Crystal record: Nb5TaGe4 (P4/m)

This crystal was derived from Zr5TaGe4 (P4/m; itself a constructed crystal) by replacing Zr by Nb.

The geometry is from r2SCAN (VASP, 500 eV cutoff) under symmetry constraints. Single-point runs followed with LDA (GPAW). Values from PBEsol (VASP) and the machine-learned potential SevenNet-l3i5 follow a separate relaxation.

Computing times, on virtual CPUs of a shared Intel Xeon server
Method | k-points | One run
r2SCAN (VASP) | 4×4×8 | not given
r2SCAN (GPAW) | 4×4×8 | 1.9 min on 6 CPUs
PBEsol (VASP) | 4×4×8 | not given
LDA (GPAW) | 4×4×8 | 2.4 min on 2 CPUs
LAK (VASP) | 4×4×8 | not given
MS-PBEl (VASP) | 4×4×8 | not given
SevenNet-l3i5 | n/a | under 1 s on 1 CPU
One run is the wall time to compute the 10-atom cell from scratch, at fixed geometry with those k-points, plus any analysis of its bands, orbitals and charges, which differs between methods.

The density of states is a broadened average over interpolated bands, and can be 20% or more from the value at the Fermi level itself. A review of the runs doubts the density of states, as the average over energy may be far from the value at the Fermi level itself, and can even change the other way.

Property | r2SCAN | PBEsol | SevenNet-l3i5 | LDA
Formation energy (eV/atom) | −0.477 | −0.483 | −0.457 | n/a
Volume per atom (Å³) | 16.66 | 16.34 | 17.00 | n/a
Bulk modulus (GPa) | n/a | n/a | 163 | n/a
Density of states within 0.4 eV of E_F (states/eV per atom) | 0.52 | 0.57 | n/a | 0.58

It has no band gap in r2SCAN, and the states at the Fermi level are mainly Nb d.

At 0 K, SevenNet-l3i5 finds no imaginary vibration in a supercell of 80 atoms.

The crystal is tetragonal, P4/m (No. 83), with a = 6.842 Å, c = 3.557 Å. Its sites are Ge 4j (0.367, 0.132, 0); Nb 1a (0, 0, 0), 4k (0.170, 0.333, 1/2); Ta 1c (1/2, 1/2, 0).